Relaxed structures: Pd(111) on Li2CO3(001) (zabuyelite structure)

The metal film is strained to fit the substrate, and the learned potential PET-MAD placed it. DFT then relaxed the substrate's upper half and the film's two nearest planes, with the rest of the film rigid.

The substrate's slab alone (16 C, 32 Li and 48 O atoms), relaxed in r2SCAN+rVV10:
96
Lattice="9.6758 0 0 4.5889 8.5185 0 0 0 29.3299" pbc="T T F"
Li 3.178 2.327 5.521
Li 8.016 2.327 5.521
O 2.502 4.049 5.5
O 7.34 4.049 5.5
Li 5.473 6.586 5.521
Li 10.31 6.586 5.521
O 4.796 8.308 5.5
O 9.634 8.308 5.5
C 0.791 0.899 5.733
C 5.629 0.899 5.733
O 4.988 2.003 5.687
O 9.826 2.003 5.687
C 3.085 5.158 5.733
C 7.923 5.158 5.733
O 7.283 6.263 5.687
O 12.121 6.263 5.687
O 2.057 0.909 6.04
O 6.895 0.909 6.04
O 4.351 5.168 6.04
O 9.19 5.168 6.04
Li 5.601 3.711 6.153
Li 10.439 3.711 6.153
Li 7.896 7.97 6.153
Li 12.734 7.97 6.153
Li 2.318 1.071 8.017
Li 7.156 1.071 8.017
Li 4.613 5.33 8.017
Li 9.451 5.33 8.017
O 5.884 3.892 8.146
O 10.722 3.892 8.146
O 8.179 8.151 8.146
O 13.017 8.151 8.146
O 2.955 2.788 8.451
O 7.793 2.788 8.451
C 2.296 3.88 8.468
C 7.134 3.88 8.468
O 5.249 7.048 8.451
O 10.087 7.048 8.451
C 4.591 8.139 8.468
C 9.429 8.139 8.468
O 0.584 0.723 8.811
O 5.422 0.723 8.811
O 2.879 4.982 8.811
O 7.717 4.982 8.811
Li 4.756 2.534 8.936
Li 9.594 2.534 8.936
Li 7.05 6.793 8.936
Li 11.888 6.793 8.936
Li 0.983 0.893 10.752
Li 5.821 0.893 10.752
Li 3.278 5.152 10.752
Li 8.116 5.152 10.752
O 5.154 2.704 10.878
O 9.992 2.704 10.878
O 7.449 6.963 10.878
O 12.287 6.963 10.878
O 2.785 0.639 11.237
O 7.623 0.639 11.237
C 5.738 3.807 11.22
C 10.575 3.807 11.22
O 5.079 4.898 11.237
O 9.917 4.898 11.237
C 8.032 8.066 11.22
C 12.87 8.066 11.22
O 2.149 3.794 11.544
O 6.987 3.794 11.544
O 4.444 8.053 11.544
O 9.282 8.053 11.544
Li 3.422 2.356 11.672
Li 8.26 2.356 11.672
Li 5.717 6.615 11.672
Li 10.555 6.615 11.672
Li 2.436 3.979 13.531
Li 7.273 3.979 13.531
Li 4.73 8.238 13.531
Li 9.568 8.238 13.531
O 3.689 2.522 13.643
O 8.527 2.522 13.643
O 5.983 6.782 13.643
O 10.821 6.782 13.643
O 5.595 1.427 13.995
O 10.433 1.427 13.995
C 4.954 2.532 13.953
C 9.791 2.532 13.953
O 7.89 5.686 13.995
O 12.728 5.686 13.995
C 7.248 6.791 13.953
C 12.086 6.791 13.953
Li 2.567 1.105 14.166
Li 7.404 1.105 14.166
O 5.537 3.641 14.193
O 10.375 3.641 14.193
Li 4.861 5.364 14.166
Li 9.699 5.364 14.166
O 7.831 7.9 14.193
O 12.669 7.9 14.193

The strained film alone (52 Pd atoms), relaxed in r2SCAN+rVV10:
52
Lattice="9.6758 0 0 4.5889 8.5185 0 0 0 29.3299" pbc="T T F"
Pd 3.81 0.072 16.373
Pd 6.396 0.728 16.373
Pd 8.982 1.383 16.373
Pd 1.891 2.038 16.373
Pd 4.477 2.693 16.373
Pd 7.063 3.349 16.373
Pd 9.649 4.004 16.373
Pd 2.559 4.659 16.373
Pd 5.145 5.314 16.373
Pd 7.731 5.97 16.373
Pd 10.317 6.625 16.373
Pd 12.903 7.28 16.373
Pd 5.813 7.935 16.373
Pd 2.329 0.573 18.661
Pd 4.915 1.228 18.661
Pd 7.5 1.883 18.661
Pd 10.086 2.539 18.661
Pd 2.996 3.194 18.661
Pd 5.582 3.849 18.661
Pd 8.168 4.504 18.661
Pd 10.754 5.16 18.661
Pd 3.664 5.815 18.661
Pd 6.25 6.47 18.661
Pd 8.836 7.125 18.661
Pd 11.422 7.781 18.661
Pd 14.007 8.436 18.661
Pd 7.934 0.403 20.937
Pd 0.844 1.059 20.937
Pd 3.43 1.714 20.937
Pd 6.016 2.369 20.937
Pd 8.602 3.025 20.937
Pd 11.188 3.68 20.937
Pd 4.098 4.335 20.937
Pd 6.684 4.99 20.937
Pd 9.27 5.646 20.937
Pd 11.855 6.301 20.937
Pd 4.766 6.956 20.937
Pd 7.351 7.611 20.937
Pd 9.937 8.267 20.937
Pd 3.847 0.185 23.183
Pd 6.433 0.84 23.183
Pd 9.019 1.496 23.183
Pd 1.929 2.151 23.183
Pd 4.515 2.806 23.183
Pd 7.101 3.461 23.183
Pd 9.686 4.117 23.183
Pd 2.596 4.772 23.183
Pd 5.182 5.427 23.183
Pd 7.768 6.082 23.183
Pd 10.354 6.738 23.183
Pd 12.94 7.393 23.183
Pd 5.85 8.048 23.183
